Relaxed structures from a DFT study of S on Os's site at the I2 stacking fault on (0001) in Os (P63/mmc)

They can include metastable forms and reference structures, such as a clean host or a free molecule. Learned potentials proposed many of the starting structures, and made any amorphous part.

A guest at one site (Os143S), relaxed in r2SCAN:
144
Lattice="8.2144 -4.7426 0 0 9.4852 0 -1.3691 -0.7904 25.9871" pbc="T T T"
Os 6.849 -3.949 2.108
Os 2.741 -1.577 2.12
Os 5.48 -1.578 2.108
Os 1.375 0.794 2.109
Os 4.112 0.795 2.107
Os 6.85 0.793 2.107
Os 0.004 3.162 2.12
Os 2.744 3.164 2.107
Os 5.484 3.166 2.121
Os 1.373 5.535 2.108
Os 4.112 5.536 2.107
Os 0.005 7.906 2.108
Os 4.111 -2.367 4.274
Os 6.85 -2.367 4.267
Os 0.008 0.005 4.283
Os 2.747 0.005 4.262
Os 5.481 0.002 4.268
Os 1.378 2.376 4.262
Os 4.116 2.376 4.274
Os 6.852 2.371 4.265
Os 0.006 4.744 4.274
Os 2.742 4.745 4.268
Os 5.48 4.749 4.265
Os 1.375 7.116 4.267
Os 6.863 -3.94 6.397
Os 2.734 -1.563 6.442
Os 5.478 -1.574 6.426
Os 1.374 0.794 6.404
Os 4.116 0.8 6.431
Os 6.846 0.788 6.433
Os 0.013 3.15 6.442
Os 2.751 3.165 6.431
Os 5.506 3.179 6.436
Os 1.376 5.531 6.426
Os 4.105 5.535 6.433
Os 0.019 7.913 6.397
Os 4.121 -2.371 8.573
Os 6.845 -2.314 8.574
Os 2.755 0.006 8.573
Os 5.463 -0.014 8.584
Os 6.84 2.349 8.58
Os 1.383 2.382 8.573
Os 4.116 2.376 8.571
Os 2.719 4.738 8.584
Os 5.454 4.749 8.58
Os 0.007 4.755 8.573
Os 1.419 7.085 8.574
S -0.39 -0.225 8.969
Os 2.715 -1.566 10.719
Os 4.098 0.812 10.74
Os 0.001 3.134 10.719
Os 2.752 3.143 10.74
Os 6.796 -3.906 10.79
Os 5.478 -1.599 10.755
Os 1.445 0.834 10.818
Os 6.854 0.782 10.754
Os 5.461 3.153 10.75
Os 1.354 5.543 10.755
Os 4.104 5.545 10.754
Os 0.015 7.838 10.79
Os 5.453 -3.161 13.001
Os 1.357 -0.773 12.991
Os 4.127 -0.783 13.012
Os 6.833 -0.773 13.007
Os 0.009 1.561 12.991
Os 2.706 1.562 12.984
Os 5.488 1.569 13.007
Os 1.385 3.965 13.012
Os 4.103 3.968 13.007
Os 6.857 3.959 13.014
Os -0.011 6.303 13.001
Os 2.747 6.304 13.007
Os 4.101 -2.367 15.165
Os 6.842 -2.373 15.167
Os -0.001 -0.001 15.166
Os 2.739 -0.001 15.165
Os 5.474 0 15.162
Os 1.368 2.373 15.165
Os 4.109 2.372 15.169
Os 6.843 2.37 15.167
Os 0 4.735 15.165
Os 2.737 4.74 15.162
Os 5.474 4.741 15.167
Os 1.366 7.112 15.167
Os 5.477 -3.16 17.3
Os 1.369 -0.792 17.301
Os 4.107 -0.79 17.311
Os 6.844 -0.791 17.306
Os -0.001 1.582 17.301
Os 2.739 1.581 17.299
Os 5.475 1.581 17.305
Os 1.37 3.952 17.311
Os 4.106 3.951 17.305
Os 6.845 3.952 17.309
Os 0.002 6.323 17.3
Os 2.736 6.322 17.306
Os 4.108 -2.37 19.469
Os 6.847 -2.371 19.475
Os 0.001 0 19.469
Os 2.739 0.002 19.469
Os 5.478 0.001 19.466
Os 1.371 2.371 19.469
Os 4.11 2.373 19.475
Os 6.848 2.373 19.469
Os 0.002 4.743 19.469
Os 2.74 4.744 19.466
Os 5.479 4.744 19.469
Os 1.37 7.116 19.475
Os 5.479 -3.16 21.628
Os 1.372 -0.789 21.628
Os 4.11 -0.789 21.631
Os 6.848 -0.789 21.629
Os 0.003 1.583 21.628
Os 2.741 1.583 21.627
Os 5.479 1.582 21.628
Os 1.372 3.954 21.631
Os 4.11 3.954 21.628
Os 6.848 3.954 21.64
Os 0.003 6.325 21.628
Os 2.741 6.324 21.629
Os 4.11 -2.369 23.783
Os 6.848 -2.369 23.788
Os 0.004 0.002 23.779
Os 2.741 0.003 23.783
Os 5.479 0.002 23.782
Os 1.373 2.372 23.783
Os 4.111 2.373 23.788
Os 6.849 2.372 23.78
Os 0.003 4.744 23.783
Os 2.741 4.744 23.782
Os 5.479 4.745 23.78
Os 1.372 7.115 23.788
Os 2.741 -3.159 25.942
Os 5.481 -3.159 25.937
Os 1.372 -0.788 25.937
Os 4.111 -0.788 25.944
Os 0.003 1.583 25.937
Os 2.743 1.584 25.941
Os 5.48 1.584 25.937
Os -1.365 3.954 25.942
Os 1.373 3.954 25.944
Os 4.112 3.954 25.937
Os 0.004 6.326 25.937
Os -1.365 -0.788 25.951

A guest at one site (Os143S), relaxed in r2SCAN:
144
Lattice="8.2144 -4.7426 0 0 9.4852 0 -1.3691 -0.7904 25.9871" pbc="T T T"
Os 6.844 -3.954 2.104
Os 2.738 -1.58 2.104
Os 5.477 -1.583 2.109
Os 1.368 0.79 2.123
Os 4.106 0.788 2.104
Os 6.844 0.79 2.105
Os 0 3.161 2.104
Os 2.736 3.162 2.104
Os 5.473 3.16 2.108
Os 1.368 5.535 2.109
Os 4.106 5.532 2.105
Os -0.003 7.904 2.104
Os -0.001 0 4.236
Os 2.735 0.001 4.236
Os 1.368 2.368 4.236
Os 4.113 -2.372 4.259
Os 6.861 -2.381 4.276
Os 5.478 -0.007 4.259
Os 4.09 2.362 4.276
Os 6.837 2.371 4.258
Os 0.003 4.748 4.259
Os 2.733 4.747 4.259
Os 5.472 4.735 4.258
Os 1.368 7.132 4.276
Os 6.802 -3.949 6.424
Os 2.758 -1.621 6.424
Os 5.474 -1.579 6.433
Os 4.151 0.794 6.425
Os 6.845 0.791 6.444
Os -0.024 3.199 6.424
Os 2.763 3.198 6.425
Os 5.48 3.164 6.434
Os 1.369 5.53 6.433
Os 4.108 5.533 6.444
Os -0.019 7.866 6.424
S 1.374 0.793 6.995
Os 4.115 -2.367 8.591
Os 6.846 -2.371 8.569
Os -0.045 -0.026 8.608
Os 2.786 -0.025 8.609
Os 5.478 -0.007 8.592
Os 1.371 2.425 8.609
Os 4.11 2.373 8.57
Os 6.841 2.376 8.591
Os 0.007 4.747 8.591
Os 2.733 4.748 8.592
Os 5.478 4.736 8.591
Os 1.37 7.114 8.569
Os 5.485 -1.588 10.749
Os 1.366 0.789 10.743
Os 1.367 5.545 10.749
Os 6.836 -3.941 10.76
Os 2.725 -1.596 10.76
Os 4.113 0.802 10.759
Os 6.841 0.788 10.752
Os -0.02 3.158 10.76
Os 2.751 3.161 10.759
Os 5.46 3.153 10.751
Os 4.103 5.53 10.752
Os 0.005 7.89 10.76
Os 5.479 -3.163 13.005
Os 1.373 -0.788 13.002
Os 4.115 -0.79 13
Os 6.851 -0.784 13.003
Os 0.004 1.583 13.002
Os 2.74 1.582 13.003
Os 5.481 1.58 13.002
Os 1.373 3.958 13
Os 4.109 3.957 13.002
Os 6.848 3.954 13.001
Os 0 6.326 13.005
Os 2.747 6.325 13.003
Os 4.106 -2.371 15.164
Os 6.845 -2.372 15.162
Os -0.001 -0.001 15.163
Os 2.738 -0.001 15.16
Os 5.475 -0.001 15.166
Os 1.368 2.371 15.16
Os 4.107 2.371 15.164
Os 6.845 2.371 15.163
Os 0 4.741 15.164
Os 2.737 4.742 15.166
Os 5.476 4.742 15.163
Os 1.369 7.114 15.162
Os 5.477 -3.162 17.302
Os 1.369 -0.79 17.301
Os 4.106 -0.791 17.303
Os 6.844 -0.79 17.301
Os 0 1.58 17.301
Os 2.737 1.58 17.302
Os 5.476 1.58 17.301
Os 1.368 3.951 17.303
Os 4.107 3.952 17.301
Os 6.846 3.953 17.301
Os 0 6.324 17.302
Os 2.738 6.323 17.301
Os 4.108 -2.371 19.468
Os 6.846 -2.371 19.468
Os 0 0 19.476
Os 2.739 0.001 19.467
Os 5.476 0 19.469
Os 1.37 2.371 19.467
Os 4.109 2.372 19.467
Os 6.846 2.372 19.467
Os 0.001 4.743 19.468
Os 2.738 4.743 19.469
Os 5.477 4.743 19.467
Os 1.37 7.115 19.468
Os 5.476 -3.161 21.629
Os 1.37 -0.79 21.625
Os 4.108 -0.79 21.627
Os 6.846 -0.789 21.626
Os 0.001 1.581 21.625
Os 2.739 1.581 21.629
Os 5.477 1.581 21.626
Os 1.369 3.953 21.627
Os 4.108 3.952 21.626
Os 6.846 3.953 21.624
Os 0 6.323 21.629
Os 2.739 6.323 21.626
Os 4.107 -2.372 23.78
Os 6.845 -2.372 23.776
Os 0 0 23.789
Os 2.737 0 23.775
Os 5.476 0 23.782
Os 1.369 2.37 23.775
Os 4.106 2.371 23.78
Os 6.846 2.372 23.776
Os 0 4.743 23.78
Os 2.738 4.743 23.782
Os 5.477 4.743 23.776
Os 1.368 7.113 23.776
Os 5.477 -3.163 25.946
Os 1.37 -0.791 25.937
Os 4.106 -0.791 25.938
Os 6.845 -0.79 25.938
Os 0 1.582 25.937
Os 2.736 1.579 25.946
Os 5.476 1.581 25.937
Os 1.368 3.952 25.938
Os 4.107 3.952 25.937
Os 6.844 3.951 25.936
Os -0.001 6.325 25.946
Os 2.739 6.323 25.938

A guest at one site (Os143S), relaxed in r2SCAN:
144
Lattice="8.2144 -4.7426 0 0 9.4852 0 -1.3691 -0.7904 25.9871" pbc="T T T"
S 1.382 0.798 1.58
Os 6.803 -3.949 2.134
Os 2.754 -1.62 2.134
Os 5.47 -1.578 2.124
Os 4.148 0.794 2.133
Os 6.845 0.79 2.12
Os -0.026 3.195 2.134
Os 2.761 3.195 2.133
Os 5.481 3.164 2.123
Os 1.368 5.526 2.124
Os 4.106 5.533 2.12
Os -0.019 7.866 2.134
Os 4.112 -2.372 4.293
Os 6.862 -2.383 4.273
Os -0.001 -0.001 4.321
Os 2.736 -0.001 4.321
Os 5.478 -0.006 4.292
Os 1.367 2.37 4.321
Os 4.087 2.36 4.272
Os 6.838 2.371 4.293
Os 0.002 4.747 4.293
Os 2.734 4.747 4.292
Os 5.472 4.736 4.293
Os 1.367 7.134 4.273
Os 1.368 0.79 6.437
Os 6.844 -3.953 6.458
Os 2.738 -1.581 6.458
Os 5.479 -1.583 6.45
Os 4.108 0.79 6.457
Os 6.845 0.79 6.455
Os 0 3.162 6.458
Os 2.738 3.163 6.457
Os 5.473 3.16 6.451
Os 1.369 5.536 6.45
Os 4.107 5.533 6.455
Os -0.001 7.904 6.458
Os 4.108 -2.372 8.593
Os 6.847 -2.372 8.587
Os -0.001 0 8.595
Os 2.739 0 8.596
Os 5.477 0 8.594
Os 1.369 2.372 8.596
Os 4.106 2.371 8.587
Os 6.845 2.371 8.594
Os 0 4.744 8.593
Os 2.738 4.743 8.594
Os 5.476 4.743 8.594
Os 1.369 7.115 8.587
Os 1.364 0.787 10.74
Os 6.84 0.788 10.75
Os 4.102 5.529 10.75
Os 6.841 -3.963 10.759
Os 2.742 -1.58 10.759
Os 5.467 -1.58 10.752
Os 4.104 0.78 10.759
Os 0.002 3.165 10.759
Os 2.728 3.164 10.759
Os 5.476 3.162 10.754
Os 1.365 5.525 10.752
Os -0.011 7.906 10.759
Os 5.485 -3.159 13.007
Os 1.375 -0.797 13.009
Os 4.109 -0.789 12.999
Os 6.852 -0.796 13.004
Os -0.003 1.589 13.009
Os 2.747 1.586 13.007
Os 5.474 1.586 13.004
Os 4.11 3.947 13.004
Os 1.371 3.953 12.999
Os 6.847 3.953 13.002
Os 0.007 6.33 13.007
Os 2.737 6.332 13.004
Os 4.106 -2.372 15.164
Os 6.844 -2.372 15.164
Os -0.001 -0.001 15.162
Os 2.737 0 15.165
Os 5.475 -0.001 15.165
Os 1.368 2.37 15.165
Os 4.106 2.371 15.164
Os 6.844 2.37 15.164
Os -0.001 4.742 15.164
Os 2.736 4.742 15.165
Os 5.475 4.742 15.164
Os 1.368 7.113 15.164
Os 5.476 -3.163 17.303
Os 1.367 -0.789 17.304
Os 4.107 -0.79 17.301
Os 6.844 -0.79 17.303
Os 0 1.578 17.304
Os 2.737 1.58 17.303
Os 5.477 1.58 17.302
Os 1.369 3.952 17.301
Os 4.107 3.954 17.302
Os 6.847 3.953 17.302
Os -0.001 6.323 17.303
Os 2.738 6.322 17.303
Os 4.108 -2.37 19.468
Os 6.846 -2.37 19.468
Os 0.001 0.001 19.474
Os 2.739 0 19.469
Os 5.477 0.001 19.473
Os 1.37 2.372 19.469
Os 4.109 2.372 19.466
Os 6.846 2.373 19.47
Os 0.001 4.743 19.468
Os 2.74 4.743 19.473
Os 5.478 4.742 19.47
Os 1.37 7.114 19.468
Os 5.476 -3.161 21.623
Os 1.372 -0.79 21.627
Os 4.108 -0.79 21.629
Os 6.847 -0.789 21.629
Os 0.001 1.583 21.627
Os 2.74 1.582 21.624
Os 5.477 1.582 21.629
Os 1.37 3.953 21.629
Os 4.109 3.952 21.629
Os 6.846 3.952 21.628
Os 0.001 6.323 21.623
Os 2.74 6.325 21.629
Os 4.109 -2.372 23.78
Os 6.836 -2.371 23.775
Os 0.001 0.001 23.784
Os 2.745 0.009 23.776
Os 5.477 0.001 23.782
Os 1.38 2.373 23.776
Os 4.107 2.371 23.778
Os 6.851 2.364 23.778
Os 0.001 4.744 23.78
Os 2.739 4.743 23.782
Os 5.473 4.751 23.778
Os 1.364 7.106 23.775
Os 2.744 -3.157 25.941
Os 1.416 -0.816 25.924
Os 4.108 -0.797 25.94
Os 0.001 1.634 25.924
Os 5.471 1.586 25.941
Os 4.108 3.945 25.941
Os 6.802 3.927 25.928
Os -1.362 3.955 25.941
Os 1.363 3.956 25.94
Os 5.474 -3.161 25.96
Os 2.742 1.583 25.96
Os 0 6.321 25.96

A guest at one site (Os143S), relaxed in r2SCAN:
144
Lattice="8.2144 -4.7426 0 0 9.4852 0 -1.3691 -0.7904 25.9871" pbc="T T T"
S -0.01 -0.006 0.505
Os 6.797 -3.927 2.138
Os 2.74 -1.583 2.101
Os 5.469 -1.586 2.122
Os 1.412 0.815 2.135
Os 4.105 0.798 2.122
Os 6.851 0.786 2.123
Os -0.001 3.164 2.101
Os 2.744 3.156 2.122
Os 5.472 3.159 2.102
Os 1.361 5.53 2.122
Os 4.106 5.54 2.123
Os -0.002 7.85 2.138
Os 4.104 -2.371 4.282
Os 6.85 -2.364 4.287
Os -0.002 -0.001 4.277
Os 2.741 -0.008 4.285
Os 5.474 -0.001 4.279
Os 1.363 2.378 4.285
Os 4.108 2.372 4.284
Os 6.834 2.37 4.287
Os -0.001 4.74 4.282
Os 2.736 4.741 4.279
Os 5.47 4.733 4.287
Os 1.378 7.114 4.287
Os 6.844 -3.952 6.449
Os 5.475 -1.58 6.445
Os 4.107 0.79 6.445
Os 6.845 0.79 6.446
Os 2.738 3.162 6.445
Os 1.369 5.532 6.445
Os 4.107 5.533 6.446
Os -0.001 7.903 6.449
Os 2.739 -1.581 6.452
Os 1.37 0.791 6.45
Os 0.001 3.162 6.452
Os 5.476 3.162 6.452
Os 4.108 -2.371 8.587
Os 6.845 -2.37 8.587
Os 0 0 8.585
Os 2.74 0.001 8.587
Os 5.477 0 8.583
Os 1.371 2.372 8.587
Os 4.108 2.372 8.588
Os 6.845 2.371 8.587
Os 0 4.743 8.587
Os 2.738 4.743 8.583
Os 5.476 4.743 8.587
Os 1.369 7.113 8.587
Os 6.843 -3.951 10.743
Os 2.731 -1.584 10.745
Os 5.474 -1.582 10.745
Os 1.362 0.787 10.747
Os 4.104 0.79 10.746
Os 6.842 0.789 10.747
Os -0.006 3.157 10.745
Os 2.736 3.159 10.746
Os 5.469 3.158 10.745
Os 1.367 5.532 10.745
Os 4.104 5.531 10.747
Os 0 7.902 10.743
Os 5.476 -3.16 12.996
Os 1.373 -0.786 12.997
Os 4.113 -0.786 12.999
Os 6.848 -0.784 12.998
Os 0.006 1.582 12.997
Os 2.739 1.581 12.996
Os 5.482 1.581 12.997
Os 1.375 3.955 12.999
Os 4.11 3.957 12.997
Os 6.85 3.955 13.011
Os 0.001 6.322 12.996
Os 2.745 6.323 12.998
Os 4.106 -2.371 15.157
Os 6.845 -2.371 15.159
Os -0.001 0 15.155
Os 2.738 0 15.158
Os 5.476 -0.001 15.157
Os 1.369 2.371 15.158
Os 4.107 2.371 15.159
Os 6.845 2.372 15.154
Os -0.001 4.742 15.157
Os 2.737 4.743 15.157
Os 5.476 4.742 15.154
Os 1.369 7.114 15.159
Os 5.477 -3.161 17.291
Os 1.369 -0.791 17.291
Os 4.107 -0.79 17.297
Os 6.846 -0.791 17.295
Os 0 1.581 17.291
Os 2.74 1.582 17.295
Os 5.476 1.581 17.291
Os 1.369 3.952 17.297
Os 4.107 3.952 17.291
Os 6.846 3.952 17.307
Os 0.001 6.324 17.291
Os 2.737 6.324 17.295
Os 4.107 -2.37 19.462
Os 6.847 -2.373 19.472
Os 0.003 0.002 19.46
Os 2.74 0.002 19.461
Os 5.478 0.001 19.462
Os 1.372 2.372 19.461
Os 4.111 2.374 19.472
Os 6.847 2.37 19.459
Os 0.001 4.742 19.462
Os 2.74 4.744 19.462
Os 5.476 4.744 19.459
Os 1.368 7.116 19.472
Os 5.477 -3.161 21.618
Os 1.372 -0.788 21.618
Os 4.109 -0.79 21.619
Os 6.847 -0.793 21.626
Os 0.003 1.582 21.618
Os 2.742 1.583 21.625
Os 5.479 1.58 21.619
Os 1.371 3.953 21.619
Os 4.108 3.955 21.619
Os 6.847 3.953 21.635
Os 0.001 6.323 21.618
Os 2.737 6.326 21.626
Os -0.002 -0.001 23.745
Os 6.846 2.376 23.745
Os 5.481 4.74 23.745
Os 4.101 -2.369 23.768
Os 6.846 -2.392 23.788
Os 2.743 0.005 23.768
Os 5.479 -0.005 23.769
Os 1.376 2.373 23.768
Os 4.127 2.382 23.788
Os -0.001 4.736 23.768
Os 2.735 4.748 23.769
Os 1.351 7.125 23.788
Os 5.458 -3.122 25.929
Os 1.412 -0.794 25.929
Os 4.107 -0.791 25.942
Os 6.845 -0.785 25.937
Os 5.452 1.545 25.93
Os 0.019 1.62 25.929
Os 2.734 1.578 25.937
Os 4.064 3.949 25.93
Os 1.369 3.952 25.942
Os 0.025 6.288 25.929
Os 2.743 6.321 25.937

A guest at one site (Os143S), relaxed in r2SCAN:
144
Lattice="8.2144 -4.7426 0 0 9.4852 0 -1.3691 -0.7904 25.9871" pbc="T T T"
Os 6.844 -3.954 2.115
Os 2.739 -1.581 2.112
Os 5.476 -1.582 2.113
Os 1.368 0.789 2.115
Os 4.107 0.789 2.114
Os 6.844 0.789 2.116
Os 0 3.162 2.112
Os 2.737 3.162 2.114
Os 5.476 3.161 2.11
Os 1.368 5.533 2.113
Os 4.106 5.532 2.116
Os -0.002 7.904 2.115
Os 4.108 -2.371 4.273
Os 6.844 -2.371 4.27
Os 0 0 4.269
Os 2.738 0 4.271
Os 5.476 -0.002 4.272
Os 1.37 2.371 4.271
Os 4.108 2.371 4.269
Os 6.843 2.372 4.273
Os 0.002 4.743 4.273
Os 2.736 4.742 4.272
Os 5.476 4.74 4.273
Os 1.369 7.112 4.27
Os 6.847 -3.949 6.434
Os 2.735 -1.582 6.433
Os 5.48 -1.584 6.438
Os 1.369 0.79 6.435
Os 4.107 0.794 6.436
Os 6.846 0.791 6.435
Os -0.002 3.16 6.433
Os 2.741 3.159 6.436
Os 5.473 3.159 6.434
Os 1.369 5.538 6.438
Os 4.108 5.533 6.435
Os 0.004 7.903 6.434
Os 4.109 -2.368 8.571
Os 6.849 -2.374 8.597
Os -0.028 -0.017 8.584
Os 2.769 -0.018 8.585
Os 5.477 -0.002 8.571
Os 1.369 2.407 8.585
Os 4.105 2.37 8.596
Os 6.845 2.374 8.571
Os 0.004 4.742 8.571
Os 2.737 4.744 8.571
Os 5.479 4.74 8.571
Os 1.369 7.118 8.597
S 1.367 0.789 10.27
Os 5.469 -1.584 10.738
Os 6.842 0.788 10.734
Os 5.475 3.161 10.736
Os 1.363 5.528 10.738
Os 4.104 5.531 10.734
Os 6.738 -3.96 10.768
Os 2.791 -1.667 10.77
Os 4.206 0.785 10.769
Os -0.048 3.25 10.77
Os 2.783 3.249 10.769
Os -0.06 7.815 10.768
Os 5.505 -3.145 13.01
Os 1.373 -0.85 13.047
Os 4.063 -0.764 12.975
Os 6.847 -0.815 13.009
Os -0.049 1.614 13.047
Os 2.794 1.613 13.044
Os 5.454 1.593 13.009
Os 1.37 3.9 12.975
Os 4.107 3.926 13.009
Os 6.897 3.982 12.977
Os 0.029 6.339 13.01
Os 2.718 6.336 13.009
Os 4.106 -2.371 15.169
Os 6.846 -2.372 15.154
Os 0.002 0.001 15.169
Os 2.734 0.001 15.17
Os 5.474 -0.002 15.169
Os 1.368 2.366 15.17
Os 4.104 2.369 15.155
Os 6.844 2.372 15.169
Os 0 4.741 15.169
Os 2.736 4.741 15.169
Os 5.476 4.741 15.169
Os 1.369 7.115 15.154
Os 5.476 -3.162 17.305
Os 1.368 -0.791 17.315
Os 4.106 -0.79 17.3
Os 6.844 -0.791 17.305
Os 0 1.58 17.315
Os 2.737 1.58 17.315
Os 5.476 1.58 17.305
Os 1.369 3.951 17.3
Os 4.107 3.952 17.305
Os 6.848 3.953 17.299
Os 0 6.323 17.305
Os 2.738 6.322 17.305
Os 4.109 -2.371 19.475
Os 6.845 -2.371 19.469
Os -0.002 -0.001 19.478
Os 2.74 -0.001 19.477
Os 5.477 -0.001 19.476
Os 1.369 2.373 19.477
Os 4.109 2.372 19.467
Os 6.845 2.372 19.476
Os 0.001 4.743 19.475
Os 2.738 4.743 19.476
Os 5.477 4.741 19.476
Os 1.369 7.113 19.469
Os 5.477 -3.162 21.633
Os 1.37 -0.791 21.636
Os 4.108 -0.791 21.627
Os 6.846 -0.79 21.633
Os 0.001 1.581 21.636
Os 2.739 1.581 21.635
Os 5.477 1.58 21.632
Os 1.37 3.953 21.627
Os 4.107 3.952 21.632
Os 6.846 3.952 21.629
Os 0 6.323 21.633
Os 2.739 6.324 21.633
Os 4.107 -2.372 23.788
Os 6.845 -2.371 23.783
Os -0.001 -0.001 23.782
Os 2.739 -0.001 23.786
Os 5.475 -0.001 23.789
Os 1.369 2.372 23.786
Os 4.107 2.371 23.782
Os 6.845 2.37 23.787
Os 0 4.742 23.788
Os 2.737 4.741 23.789
Os 5.476 4.742 23.787
Os 1.369 7.113 23.783
Os 5.477 -3.163 25.945
Os -1.367 -0.79 25.942
Os 1.368 -0.79 25.947
Os 4.108 -0.79 25.945
Os 6.845 -0.791 25.947
Os 0 1.579 25.947
Os 2.737 1.58 25.947
Os 5.477 1.58 25.946
Os 1.37 3.952 25.945
Os 4.107 3.952 25.946
Os -0.001 6.324 25.945
Os 2.737 6.323 25.947

A guest at one site (Os143S), relaxed in r2SCAN:
144
Lattice="8.2144 -4.7426 0 0 9.4852 0 -1.3691 -0.7904 25.9871" pbc="T T T"
Os 6.844 -3.952 2.116
Os 2.736 -1.58 2.12
Os 5.475 -1.582 2.111
Os 1.369 0.79 2.111
Os 4.105 0.79 2.113
Os 6.845 0.79 2.109
Os 0 3.159 2.12
Os 2.737 3.159 2.113
Os 5.477 3.162 2.121
Os 1.368 5.532 2.111
Os 4.107 5.533 2.109
Os 0 7.903 2.116
Os 4.105 -2.37 4.276
Os 6.847 -2.365 4.264
Os 0 -0.001 4.289
Os 2.74 -0.004 4.266
Os 5.473 -0.005 4.27
Os 1.367 2.374 4.266
Os 4.108 2.371 4.272
Os 6.841 2.368 4.265
Os 0 4.74 4.276
Os 2.733 4.741 4.27
Os 5.472 4.739 4.265
Os 1.375 7.111 4.264
Os 6.833 -3.94 6.433
Os 2.732 -1.569 6.449
Os 5.473 -1.583 6.43
Os 1.39 0.802 6.404
Os 4.105 0.792 6.438
Os 6.837 0.778 6.432
Os 0.007 3.149 6.449
Os 2.739 3.159 6.438
Os 5.478 3.162 6.434
Os 1.366 5.53 6.43
Os 4.093 5.532 6.432
Os 0.005 7.886 6.433
S -0.405 -0.234 8.376
Os 4.114 -2.374 8.581
Os 6.837 -2.31 8.592
Os 2.751 0.004 8.588
Os 5.454 -0.022 8.586
Os 6.826 2.338 8.588
Os 1.379 2.38 8.588
Os 4.11 2.372 8.583
Os 0.002 4.749 8.581
Os 2.708 4.734 8.586
Os 5.438 4.742 8.588
Os 1.418 7.076 8.592
Os 2.707 -1.558 10.727
Os 4.093 0.807 10.749
Os 6.858 0.788 10.75
Os 0.005 3.123 10.727
Os 2.745 3.14 10.749
Os 4.112 5.545 10.75
Os 6.788 -3.917 10.812
Os 5.46 -1.604 10.757
Os 1.436 0.828 10.819
Os 5.501 3.176 10.753
Os 1.341 5.53 10.757
Os 0.002 7.836 10.812
Os 5.486 -3.168 12.968
Os 1.352 -0.776 12.995
Os 4.133 -0.781 13.016
Os 6.833 -0.774 13.012
Os 0.005 1.558 12.995
Os 2.718 1.569 12.978
Os 5.478 1.564 13.008
Os 1.391 3.97 13.016
Os 4.094 3.961 13.008
Os 6.866 3.964 13.009
Os 0 6.334 12.968
Os 2.747 6.304 13.012
Os 4.1 -2.369 15.167
Os 6.842 -2.372 15.169
Os 0 -0.001 15.174
Os 2.739 -0.001 15.169
Os 5.477 -0.001 15.161
Os 1.369 2.372 15.169
Os 4.111 2.373 15.169
Os 6.846 2.368 15.168
Os -0.001 4.735 15.167
Os 2.738 4.743 15.161
Os 5.475 4.744 15.168
Os 1.367 7.11 15.169
Os 5.476 -3.16 17.3
Os 1.37 -0.793 17.305
Os 4.107 -0.791 17.311
Os 6.845 -0.791 17.31
Os -0.002 1.583 17.305
Os 2.74 1.581 17.299
Os 5.476 1.581 17.307
Os 1.369 3.952 17.311
Os 4.107 3.951 17.307
Os 6.843 3.95 17.308
Os 0.001 6.322 17.3
Os 2.738 6.323 17.31
Os 4.108 -2.371 19.473
Os 6.846 -2.372 19.476
Os 0 0 19.468
Os 2.738 0.002 19.472
Os 5.477 0 19.464
Os 1.371 2.37 19.472
Os 4.109 2.372 19.476
Os 6.847 2.372 19.474
Os 0 4.742 19.473
Os 2.739 4.743 19.464
Os 5.478 4.743 19.474
Os 1.369 7.114 19.476
Os 5.477 -3.161 21.628
Os 1.37 -0.791 21.631
Os 4.108 -0.79 21.634
Os 6.845 -0.791 21.633
Os 0.001 1.581 21.631
Os 2.739 1.581 21.629
Os 5.477 1.58 21.631
Os 1.371 3.952 21.634
Os 4.107 3.953 21.631
Os 6.846 3.952 21.639
Os 0.002 6.323 21.628
Os 2.738 6.323 21.633
Os 4.107 -2.371 23.787
Os 6.845 -2.372 23.789
Os 0 0 23.78
Os 2.738 0 23.786
Os 5.476 0 23.783
Os 1.37 2.37 23.786
Os 4.108 2.372 23.789
Os 6.846 2.371 23.785
Os 0 4.742 23.787
Os 2.738 4.742 23.783
Os 5.477 4.742 23.785
Os 1.368 7.113 23.789
Os 5.477 -3.162 25.939
Os 1.368 -0.791 25.942
Os 4.107 -0.791 25.947
Os 6.845 -0.792 25.945
Os -0.001 1.579 25.942
Os 2.74 1.581 25.943
Os 5.476 1.582 25.943
Os 1.369 3.951 25.947
Os 4.108 3.95 25.943
Os 0.001 6.324 25.939
Os 2.737 6.323 25.945
Os 6.844 3.951 25.954
